Relaxed surfaces of Mn2SbAsCo4 (P4/mmm)

Miller indices refer to the conventional cell with roughly a = 4.1 Å, c = 5.9 Å. A slab's termination, or an adsorbate's site, needn't be the most stable one. Unless it was free, the lattice is the bulk crystal's, which may come from another functional.

A (100) slab (3 As, 12 Co, 6 Mn and 3 Sb atoms, net moment 36.8 μB), relaxed in r2SCAN with the first 8 atoms held:
24
Lattice="4.1341 0 0 0 5.8781 0 0 0 24.6153" pbc="T T F"
Sb 2.067 0 11.274
Co 0 1.543 11.274
Mn 2.067 2.939 11.274
Co 0 4.335 11.274
Mn 0 0 13.341
Co 2.067 1.543 13.341
As 0 2.939 13.341
Co 2.067 4.335 13.341
Sb 2.067 0 6.965
Mn 2.067 2.939 7.131
Co 0 1.515 7.311
Co 0 4.363 7.311
Mn 0 0 9.238
Co 2.067 1.521 9.209
As 0 2.939 9.22
Co 2.067 4.357 9.209
Sb 2.067 0 15.446
Co 0 1.54 15.383
Mn 2.067 2.939 15.405
Co 0 4.338 15.383
As 0 2.939 17.444
Mn 0 0 17.511
Co 2.067 1.579 17.464
Co 2.067 4.299 17.464

A (112) slab (5 As, 20 Co, 10 Mn and 5 Sb atoms, net moment 60.7 μB), relaxed in r2SCAN:
40
Lattice="5.8465 0 0 0 8.2906 0 0 0 22.6744" pbc="T T F"
Sb 2.923 4.212 6.951
Mn 0 0.028 7.16
Co 1.577 2.025 7.242
Co 4.27 2.025 7.242
Mn 0 4.164 7.178
Co 1.464 6.281 7.349
Co 4.382 6.281 7.349
As 2.923 8.259 7.305
Sb 0 2.123 9.227
Mn 2.923 2.125 9.305
Co 1.491 4.226 9.319
Co 4.356 4.226 9.319
As 0 6.226 9.251
Mn 2.923 6.237 9.299
Co 1.443 8.273 9.256
Co 4.403 8.273 9.256
Mn 0 0.045 11.337
Sb 2.923 0.045 11.337
Mn 0 4.19 11.337
As 2.923 4.19 11.337
Co 1.443 6.212 11.289
Co 4.404 6.212 11.289
Co 1.443 2.168 11.386
Co 4.404 2.168 11.386
Co 1.443 0.107 13.418
Co 4.403 0.107 13.418
Mn 2.923 2.142 13.376
As 0 2.154 13.423
Co 1.491 4.153 13.355
Co 4.356 4.153 13.355
Sb 0 6.257 13.447
Mn 2.923 6.254 13.369
Co 1.464 2.099 15.325
Co 4.382 2.099 15.325
As 2.923 0.121 15.37
Co 1.577 6.355 15.432
Co 4.27 6.355 15.432
Mn 0 0.061 15.514
Mn 0 4.216 15.496
Sb 2.923 4.167 15.724

A (113) slab (7 As, 28 Co, 14 Mn and 7 Sb atoms, net moment 87.4 μB), relaxed in r2SCAN with the first 20 atoms held:
56
Lattice="5.8465 0 0 2.9233 10.5575 0 0 0 25.2049" pbc="T T F"
As 2.923 7.337 10.741
Mn 5.847 7.337 10.741
Co 4.385 9.329 11.087
Co 7.308 9.329 11.087
Mn 2.923 0.844 11.555
Sb 5.847 0.844 11.555
Co 1.462 2.918 12.023
Co 4.385 2.918 12.023
Mn 2.923 4.909 12.368
As 5.847 4.909 12.368
Co 4.385 6.9 12.714
Co 7.308 6.9 12.714
Mn 2.923 8.974 13.182
Sb 5.847 8.974 13.182
Co 1.462 0.489 13.65
Co 4.385 0.489 13.65
As 2.923 2.481 13.996
Mn 5.847 2.481 13.996
Co 1.462 4.472 14.342
Co 4.385 4.472 14.342
Co 4.505 10.002 7.319
Co 7.189 10.002 7.319
As 5.847 1.434 7.516
Mn 2.923 1.651 7.462
Co 1.283 3.571 7.93
Co 4.563 3.571 7.93
Sb 5.847 5.864 8.116
Mn 2.923 5.658 8.254
Co 4.285 7.846 8.762
Co 7.408 7.846 8.762
As 5.847 9.725 9.214
Mn 2.923 9.797 9.151
Co 1.476 1.216 9.499
Co 4.37 1.216 9.499
Sb 2.923 3.307 9.879
Mn 5.847 3.293 9.975
Co 4.408 5.36 10.37
Co 7.285 5.36 10.37
Sb 2.923 6.53 14.831
Mn 5.847 6.541 14.762
Co 4.374 8.618 15.232
Co 7.319 8.618 15.232
As 5.847 0.029 15.602
Mn 2.923 0.059 15.602
Co 1.481 2.045 15.964
Co 4.365 2.045 15.964
Mn 2.923 4.135 16.512
Sb 5.847 4.091 16.555
Co 4.482 6.254 16.821
Co 7.211 6.254 16.821
As 5.847 8.228 17.21
Mn 2.923 8.157 17.268
Co 4.399 10.142 17.51
Co 7.294 10.142 17.51
Mn 5.847 1.544 17.963
Sb 2.923 1.647 18.153

A (111) slab (8 As, 32 Co, 16 Mn and 8 Sb atoms, net moment 100.4 μB), relaxed in r2SCAN:
64
Lattice="5.8465 0 0 0 13.1297 0 0 0 24.7498" pbc="T T F"
Mn 2.923 2.606 7.181
As 0 2.508 7.318
Co 1.482 0.729 7.944
Co 4.365 0.729 7.944
Co 1.218 7.49 7.988
Co 4.629 7.49 7.988
Sb 0 11.771 8.203
Sb 2.923 5.384 8.255
Mn 0 5.256 8.418
Mn 2.923 11.778 8.38
Co 1.501 3.288 9.097
Co 4.346 3.288 9.097
Co 1.325 9.705 9.09
Co 4.522 9.705 9.09
Mn 0 1.348 9.783
As 2.923 1.299 9.788
Mn 2.923 7.897 9.786
As 0 7.871 9.989
Co 1.431 12.544 10.412
Co 4.415 12.544 10.412
Co 1.487 5.974 10.451
Co 4.359 5.974 10.451
Mn 0 10.533 11.044
Sb 2.923 10.511 10.963
Sb 0 3.966 11.076
Mn 2.923 3.973 11.052
Co 1.461 1.931 11.698
Co 4.386 1.931 11.698
Co 1.477 8.513 11.761
Co 4.37 8.513 11.761
As 0 0.023 12.336
Mn 2.923 0.022 12.336
Mn 0 6.599 12.414
As 2.923 6.598 12.414
Co 1.447 11.238 12.989
Co 4.4 11.238 12.989
Co 1.462 4.69 13.052
Co 4.384 4.69 13.052
Mn 0 2.648 13.697
Sb 2.923 2.655 13.674
Mn 2.923 9.217 13.705
Sb 0 9.24 13.787
Co 1.436 0.647 14.299
Co 4.41 0.647 14.299
Co 1.492 7.207 14.338
Co 4.355 7.207 14.338
As 2.923 11.88 14.76
As 0 5.322 14.962
Mn 2.923 5.273 14.967
Mn 0 11.854 14.964
Co 1.422 3.333 15.653
Co 4.424 3.333 15.653
Co 1.598 10.046 15.66
Co 4.248 10.046 15.66
Mn 2.923 1.365 16.332
Mn 0 7.972 16.37
Sb 0 1.237 16.495
Sb 2.923 7.98 16.546
Co 1.442 5.892 16.806
Co 4.405 5.892 16.806
Co 1.706 12.26 16.762
Co 4.141 12.26 16.762
As 2.923 4.113 17.432
Mn 0 4.016 17.569
